Relaxed structures from a DFT study of CH3CH2I adsorbed on Ir(111)

They can include metastable forms and reference structures, such as a clean host or a free molecule. Learned potentials proposed many of the starting structures, and made any amorphous part.

A slab (C2H5IIr96), relaxed in rev-vdW-DF2 with the first 64 atoms held:
104
Lattice="10.9144 0 0 -5.4572 9.4522 0 0 0 27.5" pbc="T T F"
Ir 1.364 0.788 6
Ir 4.093 0.788 6
Ir 6.822 0.788 6
Ir 9.55 0.788 6
Ir 0 3.151 6
Ir 2.729 3.151 6
Ir 5.457 3.151 6
Ir 8.186 3.151 6
Ir -1.364 5.514 6
Ir 1.364 5.514 6
Ir 4.093 5.514 6
Ir 6.822 5.514 6
Ir -2.729 7.877 6
Ir 0 7.877 6
Ir 2.729 7.877 6
Ir 5.457 7.877 6
Ir 0 0 8.228
Ir 2.729 0 8.228
Ir 5.457 0 8.228
Ir 8.186 0 8.228
Ir -1.364 2.363 8.228
Ir 1.364 2.363 8.228
Ir 4.093 2.363 8.228
Ir 6.822 2.363 8.228
Ir -2.729 4.726 8.228
Ir 0 4.726 8.228
Ir 2.729 4.726 8.228
Ir 5.457 4.726 8.228
Ir -4.093 7.089 8.228
Ir -1.364 7.089 8.228
Ir 1.364 7.089 8.228
Ir 4.093 7.089 8.228
Ir 0 1.575 10.456
Ir 2.729 1.575 10.456
Ir 5.457 1.575 10.456
Ir 8.186 1.575 10.456
Ir -1.364 3.938 10.456
Ir 1.364 3.938 10.456
Ir 4.093 3.938 10.456
Ir 6.822 3.938 10.456
Ir -2.729 6.301 10.456
Ir 0 6.301 10.456
Ir 2.729 6.301 10.456
Ir 5.457 6.301 10.456
Ir -4.093 8.665 10.456
Ir -1.364 8.665 10.456
Ir 1.364 8.665 10.456
Ir 4.093 8.665 10.456
Ir 1.364 0.788 12.684
Ir 4.093 0.788 12.684
Ir 6.822 0.788 12.684
Ir 9.55 0.788 12.684
Ir 0 3.151 12.684
Ir 2.729 3.151 12.684
Ir 5.457 3.151 12.684
Ir 8.186 3.151 12.684
Ir -1.364 5.514 12.684
Ir 1.364 5.514 12.684
Ir 4.093 5.514 12.684
Ir 6.822 5.514 12.684
Ir -2.729 7.877 12.684
Ir 0 7.877 12.684
Ir 2.729 7.877 12.684
Ir 5.457 7.877 12.684
Ir 5.462 0.003 14.916
Ir 8.185 -0.001 14.9
Ir 1.372 2.361 14.901
Ir 4.107 2.353 14.924
Ir 6.817 2.353 14.924
Ir 9.551 2.36 14.9
Ir 0.004 4.723 14.899
Ir 2.733 4.722 14.9
Ir 5.462 4.72 14.897
Ir 8.188 4.72 14.898
Ir -4.089 7.087 14.901
Ir -1.357 7.089 14.899
Ir 1.368 7.089 14.899
Ir 4.098 7.088 14.9
Ir -5.453 9.449 14.901
Ir -2.72 9.451 14.899
Ir 0.013 1.568 17.083
Ir 2.715 1.567 17.081
Ir 8.224 1.567 17.079
Ir -1.351 3.932 17.083
Ir 1.373 3.934 17.084
Ir 4.094 3.955 17.079
Ir 6.842 3.953 17.078
Ir -2.716 6.295 17.084
Ir 0.012 6.291 17.083
Ir 2.741 6.295 17.082
Ir 5.47 6.298 17.083
Ir -1.367 8.638 17.078
Ir 1.391 8.635 17.083
Ir -4.082 8.655 17.084
Ir 4.106 8.657 17.086
Ir 5.467 1.575 17.167
I 5.479 1.28 19.809
H 6.759 4.273 19.793
H 4.293 3.667 19.863
C 5.008 3.289 20.61
C 6.242 4.138 20.758
H 5.942 5.141 21.106
H 6.954 3.718 21.482
H 4.494 3.06 21.552

A slab (C2H5IIr96), relaxed in rev-vdW-DF2 with the first 64 atoms held:
104
Lattice="10.9144 0 0 -5.4572 9.4522 0 0 0 27.5" pbc="T T F"
Ir 1.364 0.788 6
Ir 4.093 0.788 6
Ir 6.822 0.788 6
Ir 9.55 0.788 6
Ir 0 3.151 6
Ir 2.729 3.151 6
Ir 5.457 3.151 6
Ir 8.186 3.151 6
Ir -1.364 5.514 6
Ir 1.364 5.514 6
Ir 4.093 5.514 6
Ir 6.822 5.514 6
Ir -2.729 7.877 6
Ir 0 7.877 6
Ir 2.729 7.877 6
Ir 5.457 7.877 6
Ir 0 0 8.228
Ir 2.729 0 8.228
Ir 5.457 0 8.228
Ir 8.186 0 8.228
Ir -1.364 2.363 8.228
Ir 1.364 2.363 8.228
Ir 4.093 2.363 8.228
Ir 6.822 2.363 8.228
Ir -2.729 4.726 8.228
Ir 0 4.726 8.228
Ir 2.729 4.726 8.228
Ir 5.457 4.726 8.228
Ir -4.093 7.089 8.228
Ir -1.364 7.089 8.228
Ir 1.364 7.089 8.228
Ir 4.093 7.089 8.228
Ir 0 1.575 10.456
Ir 2.729 1.575 10.456
Ir 5.457 1.575 10.456
Ir 8.186 1.575 10.456
Ir -1.364 3.938 10.456
Ir 1.364 3.938 10.456
Ir 4.093 3.938 10.456
Ir 6.822 3.938 10.456
Ir -2.729 6.301 10.456
Ir 0 6.301 10.456
Ir 2.729 6.301 10.456
Ir 5.457 6.301 10.456
Ir -4.093 8.665 10.456
Ir -1.364 8.665 10.456
Ir 1.364 8.665 10.456
Ir 4.093 8.665 10.456
Ir 1.364 0.788 12.684
Ir 4.093 0.788 12.684
Ir 6.822 0.788 12.684
Ir 9.55 0.788 12.684
Ir 0 3.151 12.684
Ir 2.729 3.151 12.684
Ir 5.457 3.151 12.684
Ir 8.186 3.151 12.684
Ir -1.364 5.514 12.684
Ir 1.364 5.514 12.684
Ir 4.093 5.514 12.684
Ir 6.822 5.514 12.684
Ir -2.729 7.877 12.684
Ir 0 7.877 12.684
Ir 2.729 7.877 12.684
Ir 5.457 7.877 12.684
Ir 8.187 -0.001 14.897
Ir -1.364 2.362 14.896
Ir 1.369 2.36 14.899
Ir 4.095 2.357 14.902
Ir 6.824 2.361 14.897
Ir -2.723 4.744 14.933
Ir 0.003 4.722 14.895
Ir 2.736 4.722 14.899
Ir 5.463 4.727 14.903
Ir -4.082 7.089 14.909
Ir -1.36 7.087 14.908
Ir 1.369 7.088 14.894
Ir 4.098 7.087 14.899
Ir -5.453 9.45 14.893
Ir -2.723 9.443 14.909
Ir -0.014 9.438 14.934
Ir 0.011 1.57 17.079
Ir 2.736 1.591 17.084
Ir 5.474 1.582 17.087
Ir 8.197 1.569 17.081
Ir -1.341 3.908 17.083
Ir 1.378 3.925 17.083
Ir 4.109 3.929 17.086
Ir 6.825 3.921 17.087
Ir -2.716 6.254 17.133
Ir 0.059 6.265 17.063
Ir 2.747 6.295 17.083
Ir 5.449 6.287 17.085
Ir -4.128 8.683 17.082
Ir -1.319 8.678 17.134
Ir 1.403 8.658 17.083
Ir 4.103 8.657 17.08
I -2.303 7.661 19.437
H -0.15 6.048 19.782
H 0.839 8.387 19.89
C -0.496 6.8 20.507
C 0.499 7.883 20.811
H 1.391 7.428 21.276
H -0.958 6.324 21.382
H 0.102 8.638 21.503

A slab (C2H5IIr96), relaxed in rev-vdW-DF2 with the first 64 atoms held:
104
Lattice="10.9144 0 0 -5.4572 9.4522 0 0 0 27.5" pbc="T T F"
Ir 1.364 0.788 6
Ir 4.093 0.788 6
Ir 6.822 0.788 6
Ir 9.55 0.788 6
Ir 0 3.151 6
Ir 2.729 3.151 6
Ir 5.457 3.151 6
Ir 8.186 3.151 6
Ir -1.364 5.514 6
Ir 1.364 5.514 6
Ir 4.093 5.514 6
Ir 6.822 5.514 6
Ir -2.729 7.877 6
Ir 0 7.877 6
Ir 2.729 7.877 6
Ir 5.457 7.877 6
Ir 0 0 8.228
Ir 2.729 0 8.228
Ir 5.457 0 8.228
Ir 8.186 0 8.228
Ir -1.364 2.363 8.228
Ir 1.364 2.363 8.228
Ir 4.093 2.363 8.228
Ir 6.822 2.363 8.228
Ir -2.729 4.726 8.228
Ir 0 4.726 8.228
Ir 2.729 4.726 8.228
Ir 5.457 4.726 8.228
Ir -4.093 7.089 8.228
Ir -1.364 7.089 8.228
Ir 1.364 7.089 8.228
Ir 4.093 7.089 8.228
Ir 0 1.575 10.456
Ir 2.729 1.575 10.456
Ir 5.457 1.575 10.456
Ir 8.186 1.575 10.456
Ir -1.364 3.938 10.456
Ir 1.364 3.938 10.456
Ir 4.093 3.938 10.456
Ir 6.822 3.938 10.456
Ir -2.729 6.301 10.456
Ir 0 6.301 10.456
Ir 2.729 6.301 10.456
Ir 5.457 6.301 10.456
Ir -4.093 8.665 10.456
Ir -1.364 8.665 10.456
Ir 1.364 8.665 10.456
Ir 4.093 8.665 10.456
Ir 1.364 0.788 12.684
Ir 4.093 0.788 12.684
Ir 6.822 0.788 12.684
Ir 9.55 0.788 12.684
Ir 0 3.151 12.684
Ir 2.729 3.151 12.684
Ir 5.457 3.151 12.684
Ir 8.186 3.151 12.684
Ir -1.364 5.514 12.684
Ir 1.364 5.514 12.684
Ir 4.093 5.514 12.684
Ir 6.822 5.514 12.684
Ir -2.729 7.877 12.684
Ir 0 7.877 12.684
Ir 2.729 7.877 12.684
Ir 5.457 7.877 12.684
Ir 0.008 0.002 14.893
Ir -1.355 2.362 14.897
Ir 1.371 2.38 14.927
Ir 4.098 2.363 14.901
Ir 6.826 2.36 14.899
Ir -2.724 4.725 14.894
Ir -0.001 4.721 14.908
Ir 2.724 4.72 14.909
Ir 5.461 4.723 14.901
Ir -4.084 7.088 14.897
Ir -1.344 7.078 14.929
Ir 1.362 7.079 14.913
Ir 4.096 7.085 14.892
Ir 0.007 9.449 14.899
Ir 2.733 9.45 14.899
Ir -2.721 9.45 14.903
Ir 0.008 1.549 17.078
Ir 2.752 1.556 17.087
Ir 5.471 1.568 17.086
Ir 8.197 1.564 17.084
Ir -1.403 3.904 17.086
Ir 1.396 3.902 17.139
Ir 4.125 3.928 17.085
Ir 6.83 3.929 17.082
Ir -2.741 6.298 17.08
Ir -0.005 6.322 17.14
Ir 2.786 6.317 17.059
Ir 5.474 6.296 17.08
Ir -4.083 8.659 17.083
Ir -1.355 8.673 17.086
Ir 1.384 8.674 17.082
Ir 4.11 8.66 17.081
I 0.419 4.99 19.446
H 2.884 6.056 19.756
H 1.354 8.078 19.881
C 2.069 6.13 20.493
C 1.631 7.534 20.8
H 2.477 8.079 21.255
H 2.267 5.497 21.368
H 0.786 7.569 21.502

A slab (C2H5IIr96), relaxed in rev-vdW-DF2 with the first 64 atoms held:
104
Lattice="10.9144 0 0 -5.4572 9.4522 0 0 0 27.5" pbc="T T F"
Ir 1.364 0.788 6
Ir 4.093 0.788 6
Ir 6.822 0.788 6
Ir 9.55 0.788 6
Ir 0 3.151 6
Ir 2.729 3.151 6
Ir 5.457 3.151 6
Ir 8.186 3.151 6
Ir -1.364 5.514 6
Ir 1.364 5.514 6
Ir 4.093 5.514 6
Ir 6.822 5.514 6
Ir -2.729 7.877 6
Ir 0 7.877 6
Ir 2.729 7.877 6
Ir 5.457 7.877 6
Ir 0 0 8.228
Ir 2.729 0 8.228
Ir 5.457 0 8.228
Ir 8.186 0 8.228
Ir -1.364 2.363 8.228
Ir 1.364 2.363 8.228
Ir 4.093 2.363 8.228
Ir 6.822 2.363 8.228
Ir -2.729 4.726 8.228
Ir 0 4.726 8.228
Ir 2.729 4.726 8.228
Ir 5.457 4.726 8.228
Ir -4.093 7.089 8.228
Ir -1.364 7.089 8.228
Ir 1.364 7.089 8.228
Ir 4.093 7.089 8.228
Ir 0 1.575 10.456
Ir 2.729 1.575 10.456
Ir 5.457 1.575 10.456
Ir 8.186 1.575 10.456
Ir -1.364 3.938 10.456
Ir 1.364 3.938 10.456
Ir 4.093 3.938 10.456
Ir 6.822 3.938 10.456
Ir -2.729 6.301 10.456
Ir 0 6.301 10.456
Ir 2.729 6.301 10.456
Ir 5.457 6.301 10.456
Ir -4.093 8.665 10.456
Ir -1.364 8.665 10.456
Ir 1.364 8.665 10.456
Ir 4.093 8.665 10.456
Ir 1.364 0.788 12.684
Ir 4.093 0.788 12.684
Ir 6.822 0.788 12.684
Ir 9.55 0.788 12.684
Ir 0 3.151 12.684
Ir 2.729 3.151 12.684
Ir 5.457 3.151 12.684
Ir 8.186 3.151 12.684
Ir -1.364 5.514 12.684
Ir 1.364 5.514 12.684
Ir 4.093 5.514 12.684
Ir 6.822 5.514 12.684
Ir -2.729 7.877 12.684
Ir 0 7.877 12.684
Ir 2.729 7.877 12.684
Ir 5.457 7.877 12.684
Ir -1.361 2.363 14.901
Ir 1.369 2.362 14.901
Ir 4.096 2.361 14.901
Ir 6.828 2.364 14.899
Ir -2.725 4.732 14.921
Ir -0.001 4.726 14.9
Ir 2.732 4.722 14.9
Ir 5.466 4.726 14.899
Ir -4.082 7.083 14.921
Ir -1.371 7.081 14.923
Ir 1.365 7.086 14.9
Ir 4.099 7.087 14.901
Ir -5.452 9.448 14.902
Ir -2.726 9.446 14.898
Ir 0.003 9.447 14.897
Ir 2.731 9.45 14.897
Ir 0.012 1.568 17.085
Ir 2.742 1.571 17.085
Ir 5.47 1.568 17.085
Ir 8.198 1.567 17.083
Ir -1.336 3.91 17.081
Ir 1.378 3.93 17.086
Ir 4.103 3.929 17.085
Ir 6.819 3.911 17.08
Ir 0.036 6.291 17.082
Ir 2.741 6.294 17.082
Ir 5.439 6.292 17.08
Ir -4.09 8.684 17.08
Ir -1.344 8.678 17.076
Ir 1.378 8.66 17.082
Ir 4.101 8.66 17.083
Ir -2.711 6.297 17.163
H 0.239 6.432 19.741
I -3.004 6.194 19.804
H -1.428 8.346 19.878
C -1.424 7.521 20.607
C -0.1 6.815 20.72
H 0.661 7.537 21.061
H -0.131 5.978 21.431
H -1.85 7.85 21.562

A slab (C2H5IIr96), relaxed in rev-vdW-DF2 with the first 64 atoms held:
104
Lattice="10.9144 0 0 -5.4572 9.4522 0 0 0 27.5" pbc="T T F"
Ir 1.364 0.788 6
Ir 4.093 0.788 6
Ir 6.822 0.788 6
Ir 9.55 0.788 6
Ir 0 3.151 6
Ir 2.729 3.151 6
Ir 5.457 3.151 6
Ir 8.186 3.151 6
Ir -1.364 5.514 6
Ir 1.364 5.514 6
Ir 4.093 5.514 6
Ir 6.822 5.514 6
Ir -2.729 7.877 6
Ir 0 7.877 6
Ir 2.729 7.877 6
Ir 5.457 7.877 6
Ir 0 0 8.228
Ir 2.729 0 8.228
Ir 5.457 0 8.228
Ir 8.186 0 8.228
Ir -1.364 2.363 8.228
Ir 1.364 2.363 8.228
Ir 4.093 2.363 8.228
Ir 6.822 2.363 8.228
Ir -2.729 4.726 8.228
Ir 0 4.726 8.228
Ir 2.729 4.726 8.228
Ir 5.457 4.726 8.228
Ir -4.093 7.089 8.228
Ir -1.364 7.089 8.228
Ir 1.364 7.089 8.228
Ir 4.093 7.089 8.228
Ir 0 1.575 10.456
Ir 2.729 1.575 10.456
Ir 5.457 1.575 10.456
Ir 8.186 1.575 10.456
Ir -1.364 3.938 10.456
Ir 1.364 3.938 10.456
Ir 4.093 3.938 10.456
Ir 6.822 3.938 10.456
Ir -2.729 6.301 10.456
Ir 0 6.301 10.456
Ir 2.729 6.301 10.456
Ir 5.457 6.301 10.456
Ir -4.093 8.665 10.456
Ir -1.364 8.665 10.456
Ir 1.364 8.665 10.456
Ir 4.093 8.665 10.456
Ir 1.364 0.788 12.684
Ir 4.093 0.788 12.684
Ir 6.822 0.788 12.684
Ir 9.55 0.788 12.684
Ir 0 3.151 12.684
Ir 2.729 3.151 12.684
Ir 5.457 3.151 12.684
Ir 8.186 3.151 12.684
Ir -1.364 5.514 12.684
Ir 1.364 5.514 12.684
Ir 4.093 5.514 12.684
Ir 6.822 5.514 12.684
Ir -2.729 7.877 12.684
Ir 0 7.877 12.684
Ir 2.729 7.877 12.684
Ir 5.457 7.877 12.684
Ir 2.736 0.001 14.9
Ir 5.461 0 14.9
Ir -1.36 2.359 14.901
Ir 1.373 2.362 14.899
Ir 4.099 2.369 14.921
Ir 6.822 2.363 14.901
Ir -2.727 4.723 14.899
Ir 0.007 4.724 14.901
Ir 2.744 4.718 14.923
Ir 5.456 4.718 14.921
Ir -4.09 7.083 14.899
Ir -1.36 7.087 14.898
Ir 1.369 7.085 14.9
Ir 4.099 7.083 14.898
Ir -5.453 9.45 14.901
Ir 2.734 9.451 14.901
Ir 2.725 1.55 17.079
Ir 5.484 1.544 17.082
Ir 0.011 1.565 17.084
Ir 8.2 1.567 17.087
Ir -1.351 3.931 17.082
Ir 1.354 3.927 17.082
Ir 6.864 3.93 17.079
Ir -2.714 6.296 17.082
Ir 0.008 6.298 17.083
Ir 2.731 6.317 17.079
Ir 5.478 6.32 17.078
Ir -4.08 8.657 17.086
Ir -1.352 8.655 17.083
Ir 1.377 8.657 17.083
Ir 4.106 8.659 17.085
Ir 4.099 3.934 17.163
H 1.158 4.019 19.736
I 4.402 3.822 19.8
H 2.801 5.954 19.89
C 2.806 5.123 20.612
C 1.491 4.4 20.719
H 0.72 5.111 21.063
H 1.531 3.558 21.424
H 3.227 5.449 21.572
